Relaxed structures: Pm-3n Nb3Au(111) on P63/mmc La(0001)

1 cell of Nb3Au(111) on 4 of La(0001), with [01-1] along [11-20]; the film is strained by +1.9% and +1.9% in the plane and −2.9% along its normal. The learned potential PET-MAD placed the film on the substrate, for up to three pairs of terminations. DFT then relaxed up to 6 Å on each side of the interface, with the rest of the substrate held and the rest of the film rigid, and the same atoms of each slab alone.

The interface (8 Au, 16 La and 24 Nb atoms), relaxed in r2SCAN+rVV10:
48
Lattice="7.5005 0 0 -3.7503 6.4957 0 0 0 34.56" pbc="T T F"
La 0.004 2.159 6.787
La 3.754 2.159 6.787
La -1.871 5.407 6.787
La 1.879 5.407 6.787
La -1.863 3.236 9.556
La 1.887 3.236 9.556
La -3.738 6.484 9.556
La 0.012 6.484 9.556
La 0.049 4.428 12.43
La 1.708 1.076 12.471
La 3.807 4.223 12.463
La 5.595 1.093 12.637
La 1.85 3.282 15.348
La 3.299 0.417 15.724
La -1.348 3.473 15.72
La 3.61 5.978 15.732
Au 5.597 1.131 17.425
Nb 1.034 1.725 18.004
Nb 3.613 3.37 18.004
Nb 0.897 4.78 18.004
Au -1.902 5.461 18.39
Nb 3.643 1.16 19.372
Nb -0.902 2.808 19.371
Nb 2.8 5.916 19.368
Au 1.846 3.295 20.232
Nb 0.909 0.553 20.751
Nb 4.692 3.854 20.752
Nb -0.06 5.479 20.752
Au 5.597 1.129 21.562
Nb 2.791 1.62 22.306
Nb -0.073 3.312 22.308
Nb 2.823 4.947 22.306
Au -1.903 5.461 23.032
Nb 0.063 1.133 23.731
Nb 4.611 2.831 23.734
Nb 0.867 5.914 23.737
Au 1.85 3.288 24.486
Nb 2.759 0.601 25.285
Nb -0.932 3.849 25.284
Nb 3.716 5.427 25.284
Au 5.6 1.131 25.681
Nb 0.775 1.731 26.719
Nb 3.728 3.144 26.722
Nb 1.032 5.005 26.72
Au -1.902 5.456 27.514
Nb 3.875 0.906 27.898
Nb -1.245 2.726 27.9
Nb 2.901 6.248 27.9

The strained slab of Pm-3n Nb3Au(111) alone (8 Au and 24 Nb atoms), relaxed in r2SCAN+rVV10:
32
Lattice="7.5005 0 0 -3.7503 6.4957 0 0 0 24" pbc="T T F"
Au 5.59 1.14 6.738
Nb 1.154 1.689 7.412
Nb 3.572 3.518 7.406
Nb 0.779 4.7 7.409
Au -1.916 5.469 7.874
Nb 3.634 1.244 8.691
Nb -0.846 2.781 8.693
Nb 2.725 5.887 8.69
Au 1.838 3.304 9.613
Nb 0.89 0.597 10.082
Nb 4.657 3.838 10.086
Nb -0.035 5.479 10.08
Au 5.588 1.137 10.895
Nb 2.799 1.618 11.629
Nb -0.1 3.313 11.634
Nb 2.816 4.977 11.632
Au -1.911 5.47 12.36
Nb 0.055 1.143 13.059
Nb 4.603 2.841 13.062
Nb 0.859 5.923 13.066
Au 1.842 3.298 13.814
Nb 2.751 0.611 14.613
Nb -0.939 3.858 14.613
Nb 3.708 5.436 14.613
Au 5.592 1.141 15.009
Nb 0.767 1.741 16.048
Nb 1.024 5.014 16.049
Nb 3.72 3.154 16.05
Au -1.91 5.466 16.842
Nb 3.867 0.915 17.227
Nb -1.253 2.735 17.229
Nb 2.893 6.257 17.228

The interface (8 Au, 16 La and 24 Nb atoms), relaxed in r2SCAN+rVV10:
48
Lattice="7.5005 0 0 -3.7503 6.4957 0 0 0 34.56" pbc="T T F"
La 0.004 2.159 6.591
La 3.754 2.159 6.591
La -1.871 5.407 6.591
La 1.879 5.407 6.591
La -1.863 3.236 9.36
La 1.887 3.236 9.36
La -3.738 6.484 9.36
La 0.012 6.484 9.36
La 5.555 1.077 12.337
La 0.143 4.324 12.323
La 3.822 4.448 12.308
La 1.913 1.11 12.409
La -1.751 3.289 15.049
La -0.053 0.371 15.498
La 2.393 3.257 15.517
La -0.174 6.253 15.621
Nb 0.089 3.436 17.641
Nb 5.152 1.6 17.685
Nb -2.688 4.664 17.679
Au 2.094 5.399 18.04
Nb 0.3 1.121 18.847
Nb 3.053 2.628 18.851
Nb -0.766 5.95 18.913
Au -1.641 3.229 19.857
Nb 4.882 0.484 20.338
Nb 1.236 3.778 20.334
Nb 3.95 5.457 20.325
Au 2.104 1.079 21.16
Nb -0.684 1.531 21.866
Nb 3.913 3.26 21.868
Nb -0.648 4.912 21.867
Au 2.112 5.404 22.601
Nb 4.072 1.079 23.305
Nb 1.125 2.768 23.306
Nb -2.616 5.86 23.31
Au -1.637 3.232 24.067
Nb 6.792 0.551 24.84
Nb 3.074 3.771 24.84
Nb 0.217 5.385 24.838
Au 2.112 1.072 25.286
Nb 4.77 1.603 26.245
Nb 0.313 3.108 26.245
Nb -2.507 4.995 26.245
Au 2.111 5.399 27.026
Nb 0.345 0.881 27.505
Nb 2.816 2.685 27.508
Nb -0.594 6.135 27.506
Au -1.645 3.234 28.191

The strained slab of Pm-3n Nb3Au(111) alone (8 Au and 24 Nb atoms), relaxed in r2SCAN+rVV10:
32
Lattice="7.5005 0 0 -3.7503 6.4957 0 0 0 24" pbc="T T F"
Nb 5.381 1.688 6.726
Nb 0.19 3.572 6.721
Nb -2.593 4.624 6.722
Au 2.245 5.462 7.13
Nb 0.352 1.241 7.954
Nb 3.284 2.718 7.954
Nb -0.65 5.931 7.954
Au -1.505 3.296 8.925
Nb 5.048 0.589 9.349
Nb 1.312 3.83 9.348
Nb 4.123 5.47 9.344
Au 2.246 1.13 10.191
Nb -0.537 1.598 10.906
Nb 4.047 3.31 10.912
Nb -0.518 4.98 10.909
Au 2.248 5.463 11.64
Nb 4.209 1.139 12.344
Nb 1.262 2.828 12.345
Nb -2.479 5.92 12.349
Au -1.5 3.292 13.106
Nb 6.928 0.61 13.879
Nb 3.211 3.831 13.879
Nb 0.354 5.444 13.877
Au 2.249 1.132 14.325
Nb 4.907 1.662 15.283
Nb 0.45 3.168 15.284
Nb -2.371 5.055 15.283
Au 2.248 5.458 16.065
Nb 0.482 0.94 16.544
Nb 2.953 2.744 16.547
Nb -0.457 6.195 16.545
Au -1.508 3.293 17.23
